Relaxed point defects in BaAlBO4 (Cm)

Each is one defect in a periodic cell, named by the atoms that it adds and removes. Nearby atoms may have rearranged, and its site needn't be the most stable one. Unless it was free, the lattice is the bulk crystal's, which may come from another functional.

Mn in place of one Al atom (Al7B8Ba8MnO32, charge +2, atomic moments summing to 1.9 μB), loosely relaxed in r2SCAN:
56
Lattice="-5.7348 0 8.2793 -8.806 -5.2038 0.0031 8.806 -5.2038 -0.0031" pbc="T T T"
O -5.068 -5.194 0.818
B 1.26 -7.678 0.947
B 1.258 -2.639 0.937
O -0.185 -7.652 0.955
B -2.679 -5.232 0.957
O 4.266 -5.203 1.037
B 5.735 -5.242 0.973
O -0.186 -2.707 0.979
O -2.495 -9.222 1.572
O -2.568 -4.037 1.627
O 1.923 -3.726 1.623
O 1.863 -6.585 1.683
O -2.593 -6.406 1.673
O -2.549 -1.227 1.701
O -7.248 -6.511 1.785
O -7.213 -3.809 1.774
Al -1.572 -7.825 1.999
Mn -6.191 -5.17 2.006
Al 2.848 -5.168 2.032
Al -1.574 -2.62 2.032
O -5.479 -5.171 3.564
O -1.124 -7.869 3.66
O 3.285 -5.109 3.701
O -1.105 -2.751 3.688
Ba -2.846 -10.395 4.132
Ba 1.494 -7.717 4.235
Ba -2.823 -5.196 4.218
Ba 1.511 -2.627 4.215
B -1.468 -7.841 5.091
B 2.907 -5.152 5.115
B -1.459 -2.626 5.114
O -2.924 -7.846 5.228
O -7.265 -5.17 5.238
B -5.844 -5.167 5.151
O 1.432 -5.161 5.207
O -2.912 -2.504 5.228
O -9.597 -6.662 5.72
O -0.911 -6.631 5.713
O -5.22 -6.354 5.687
O -5.235 -3.974 5.688
O -5.388 -9.165 5.826
O -9.69 -3.815 5.78
O -1.009 -3.836 5.84
O -5.364 -1.158 5.765
Al -8.755 -5.219 6.135
Al -4.371 -2.516 6.142
Al -4.369 -7.815 6.163
Al -0.014 -5.219 6.158
O 0.381 -5.341 7.837
O -3.977 -7.779 7.877
O -8.371 -5.259 7.859
O -4.013 -2.486 7.861
Ba -1.301 -7.774 8.222
Ba -5.575 -5.168 8.161
Ba 2.957 -5.18 8.226
Ba -1.337 -2.632 8.247

Mn in place of one Al atom (Al7B8Ba8MnO32, atomic moments summing to 3.8 μB), relaxed in r2SCAN:
56
Lattice="-5.7348 0 8.2793 -8.806 -5.2038 0.0031 8.806 -5.2038 -0.0031" pbc="T T T"
Ba -0.026 -5.225 0.014
O -4.548 -5.138 0.95
B -3.058 -5.122 0.937
O -0.24 -2.711 0.929
O -0.178 -7.777 0.96
B 1.302 -7.822 0.962
O 4.247 -5.181 1
B 5.73 -5.16 0.99
B 1.235 -2.638 0.982
O -2.526 -6.347 1.544
O 1.853 -6.619 1.623
O -2.593 -9.151 1.691
O -7.212 -6.633 1.735
O -2.609 -3.953 1.697
O -7.08 -3.816 1.705
O 1.817 -3.829 1.651
O -2.537 -1.148 1.683
Al -1.594 -7.755 1.973
Al 2.819 -5.215 1.995
Al -1.593 -2.575 2.013
Mn -5.969 -5.243 2.105
O -1.146 -7.621 3.648
O 3.276 -5.276 3.668
O -1.098 -2.603 3.678
O -5.326 -5.721 3.762
Ba -2.778 -5.154 4.138
Ba -2.878 -10.369 4.171
Ba 1.495 -7.764 4.153
Ba 1.548 -2.632 4.164
B -1.485 -7.733 5.081
B -5.815 -5.353 5.142
B 2.928 -5.264 5.099
O -7.274 -5.133 5.126
B -1.444 -2.557 5.111
O -2.95 -7.752 5.224
O 1.462 -5.174 5.219
O -2.905 -2.517 5.242
O -9.695 -3.757 5.648
O -5.128 -4.149 5.656
O -5.224 -9.324 5.76
O -9.655 -6.571 5.755
O -0.927 -6.568 5.802
O -0.913 -3.757 5.794
O -5.42 -1.311 5.75
O -5.494 -6.518 5.977
Al -8.738 -5.14 6.095
Al -4.38 -2.647 6.147
Al -4.395 -7.857 6.185
Al 0.024 -5.165 6.184
O -8.384 -5.02 7.798
O -3.952 -7.916 7.862
O 0.436 -5.154 7.866
O -4.012 -2.579 7.856
Ba -1.326 -7.771 8.239
Ba -1.366 -2.578 8.258
Ba -5.724 -0.033 8.269

Mn in place of one Al atom (Al7B8Ba8MnO32, charge -2, atomic moments summing to 4.2 μB), loosely relaxed in r2SCAN:
56
Lattice="-5.7348 0 8.2793 -8.806 -5.2038 0.0031 8.806 -5.2038 -0.0031" pbc="T T T"
Ba 0.022 -5.261 0.03
Ba 4.404 -2.628 0.033
Ba -8.736 -5.17 0.05
Ba -4.529 -2.719 0.072
O -4.461 -5.318 0.711
B -3.027 -5.28 0.816
O -0.292 -2.726 0.848
B 1.367 -7.779 0.944
B 5.737 -5.252 0.995
O 4.256 -5.166 1.03
B 1.176 -2.564 1.021
O -0.115 -7.833 1.055
O -6.828 -3.726 1.498
O 1.874 -6.546 1.641
O -2.443 -6.445 1.556
O -2.602 -4.067 1.56
O 1.747 -3.804 1.641
O -2.453 -9.301 1.703
O -2.647 -1.281 1.694
O -7.431 -6.596 1.839
Al -1.548 -7.851 2.027
Al 2.817 -5.126 2.013
Al -1.634 -2.679 1.953
Mn -5.827 -5.471 2.161
O -1.2 -2.775 3.64
O -1.078 -7.784 3.705
O 3.258 -5.189 3.691
O -5.325 -4.585 3.872
Ba -2.876 -5.306 4.038
Ba -7.185 -2.621 4.032
Ba -7.248 -7.793 4.156
Ba -2.9 -0.041 4.175
B -1.471 -7.845 5.133
O -7.321 -5.185 5.064
B 2.916 -5.167 5.125
B -1.49 -2.694 5.091
O -2.941 -7.869 5.204
O 1.463 -5.293 5.248
B -5.834 -4.983 5.159
O -2.956 -2.671 5.292
O -9.687 -6.658 5.649
O -5.237 -6.234 5.698
O -5.431 -9.107 5.768
O -9.762 -3.87 5.765
O -0.92 -3.863 5.779
O -5.191 -1.076 5.79
O -0.953 -6.673 5.852
Al -4.426 -7.718 6.082
Al -8.744 -5.242 6.071
O -5.546 -3.86 6.099
Al 0.01 -5.271 6.193
Al -4.404 -2.555 6.264
O -8.219 -5.3 7.717
O -4.057 -7.632 7.773
O 0.442 -5.245 7.877
O -3.954 -2.391 7.944

Mn in place of one Al atom (Al7B8Ba8MnO32, charge -1, atomic moments summing to 4.6 μB), relaxed in r2SCAN:
56
Lattice="-5.7348 0 8.2793 -8.806 -5.2038 0.0031 8.806 -5.2038 -0.0031" pbc="T T T"
Ba -4.508 -7.746 0.019
Ba 0.031 -5.212 0.001
Ba -8.752 -5.252 0.058
O -4.518 -5.142 0.656
B -3.081 -5.079 0.828
O -0.237 -7.709 0.919
B 1.238 -7.876 1.024
O 4.253 -5.204 1.007
B 5.733 -5.127 0.988
O -0.219 -2.709 0.988
B 1.273 -2.688 0.984
O -2.559 -6.292 1.512
O -7.055 -6.714 1.626
O 1.875 -6.658 1.594
O -2.642 -9.103 1.704
O -2.701 -3.893 1.673
O 1.81 -3.897 1.69
O -2.48 -1.093 1.676
O -7.305 -3.81 1.868
Al -1.633 -7.701 1.952
Al 2.829 -5.27 2.011
Al -1.612 -2.567 2.01
Mn -5.897 -5.164 2.064
O -1.209 -7.565 3.64
O 3.3 -5.376 3.682
O -1.115 -2.583 3.684
O -5.3 -5.732 3.842
Ba -7.226 -7.773 4.102
Ba -2.801 -5.152 4.104
Ba -2.861 -10.336 4.17
Ba 1.479 -7.808 4.173
B -1.47 -7.709 5.088
B 2.934 -5.285 5.11
O -7.267 -5.175 5.117
B -1.459 -2.541 5.12
B -5.791 -5.39 5.153
O 1.476 -5.116 5.212
O -2.928 -2.476 5.239
O -2.921 -7.731 5.326
O -9.652 -3.751 5.592
O -5.167 -9.357 5.726
O -5.146 -4.165 5.685
O -9.666 -6.554 5.773
O -0.868 -6.562 5.8
O -0.953 -3.749 5.799
O -5.469 -1.33 5.815
O -5.498 -6.554 6.048
Al -8.709 -5.136 6.098
Al -4.402 -2.669 6.143
Al -4.396 -7.888 6.241
Al 0.037 -5.125 6.181
O -8.227 -4.927 7.756
O -4.037 -2.751 7.837
O -3.979 -8.085 7.923
O 0.446 -5.093 7.867
Ba -1.368 -7.761 8.218

Mn in place of one Al atom (Al7B8Ba8MnO32, charge +1, atomic moments summing to 2.9 μB), loosely relaxed in r2SCAN:
56
Lattice="-5.7348 0 8.2793 -8.806 -5.2038 0.0031 8.806 -5.2038 -0.0031" pbc="T T T"
Ba -0.055 -5.244 0.016
B 1.301 -7.772 0.943
O -0.159 -7.829 0.99
O -4.606 -5.241 0.979
B -3.043 -5.183 0.965
O 4.271 -5.233 1.008
B 5.748 -5.178 0.982
O -0.14 -2.686 1.004
B 1.315 -2.651 0.956
O 1.805 -6.557 1.59
O -2.513 -6.367 1.594
O -2.482 -1.174 1.617
O -2.582 -9.175 1.704
O -7.137 -6.523 1.72
O -2.616 -3.976 1.653
O -6.929 -3.74 1.71
O 1.945 -3.743 1.673
Al -1.578 -7.784 2.002
Al 2.84 -5.212 1.998
Al -1.578 -2.604 2
Mn -5.994 -5.23 2.068
O -1.123 -7.679 3.673
O -5.365 -5.479 3.716
O 3.276 -5.322 3.673
O -1.117 -2.638 3.666
Ba -2.888 -10.392 4.16
Ba 1.5 -7.74 4.167
Ba -2.772 -5.174 4.151
Ba 1.51 -2.633 4.19
B -1.492 -7.766 5.096
B 2.926 -5.253 5.097
B -1.473 -2.586 5.092
O -2.959 -7.745 5.201
B -5.863 -5.279 5.178
O 1.458 -5.172 5.209
O -7.311 -5.129 5.167
O -2.934 -2.545 5.213
O -5.261 -9.281 5.731
O -9.675 -6.609 5.732
O -5.208 -4.103 5.733
O -9.752 -3.791 5.697
O -0.917 -6.604 5.813
O -0.948 -3.795 5.767
O -5.42 -1.274 5.799
O -5.474 -6.486 5.894
Al -8.79 -5.173 6.11
Al -4.399 -7.838 6.161
Al 0.015 -5.182 6.167
Al -4.381 -2.621 6.158
O -3.981 -7.887 7.848
O -8.461 -5.121 7.822
O 0.428 -5.103 7.85
O -3.97 -2.563 7.862
Ba -1.355 -7.793 8.238
Ba 3.052 -5.207 8.236
Ba -1.307 -2.632 8.223

Mn in place of one Al atom (Al7B8Ba8MnO32, charge +3, atomic moments summing to 1 μB), loosely relaxed in r2SCAN:
56
Lattice="-5.7348 0 8.2793 -8.806 -5.2038 0.0031 8.806 -5.2038 -0.0031" pbc="T T T"
Ba 0.169 -5.241 0.062
O -5.187 -5.256 0.526
B -2.646 -5.167 0.916
B 1.251 -2.748 0.946
O -0.135 -7.794 1.02
B 1.288 -7.716 0.95
B 5.722 -5.195 1.004
O -0.187 -2.736 0.983
O 4.255 -5.215 1.079
O -2.521 -6.38 1.542
O -2.506 -1.197 1.63
O -2.54 -9.195 1.677
O -7.216 -6.572 1.733
O 1.876 -6.644 1.704
O -2.604 -4.017 1.67
O 1.863 -3.795 1.737
Mn -6.143 -5.279 1.838
O -7.05 -3.874 1.817
Al -1.576 -7.808 2.015
Al -1.584 -2.597 2.028
Al 2.86 -5.219 2.09
O -5.258 -5.478 3.168
O -1.136 -7.658 3.668
O -1.113 -2.629 3.678
O 3.303 -5.266 3.751
Ba -11.651 -5.207 4.159
Ba -2.796 -5.196 4.229
Ba 1.501 -7.739 4.259
Ba 1.522 -2.669 4.251
B -1.465 -7.783 5.094
B -1.447 -2.59 5.105
O -2.919 -7.84 5.246
O -7.225 -5.187 5.228
B 2.928 -5.234 5.161
O 1.459 -5.193 5.254
O -2.901 -2.519 5.261
B -5.878 -5.226 5.482
O -5.179 -4.066 5.697
O -9.638 -3.786 5.669
O -5.322 -9.244 5.831
O -9.597 -6.632 5.753
O -0.933 -6.608 5.804
O -5.278 -6.424 5.797
O -0.942 -3.808 5.757
O -5.393 -1.246 5.861
Al -8.756 -5.185 6.12
Al -4.345 -7.878 6.197
Al -0.005 -5.199 6.17
Al -4.347 -2.577 6.184
O -8.327 -5.083 7.824
O -3.955 -7.838 7.906
O 0.348 -5.155 7.859
O -3.984 -2.695 7.892
Ba -1.268 -7.755 8.205
Ba 2.903 -5.22 8.236
Ba -1.292 -2.685 8.208
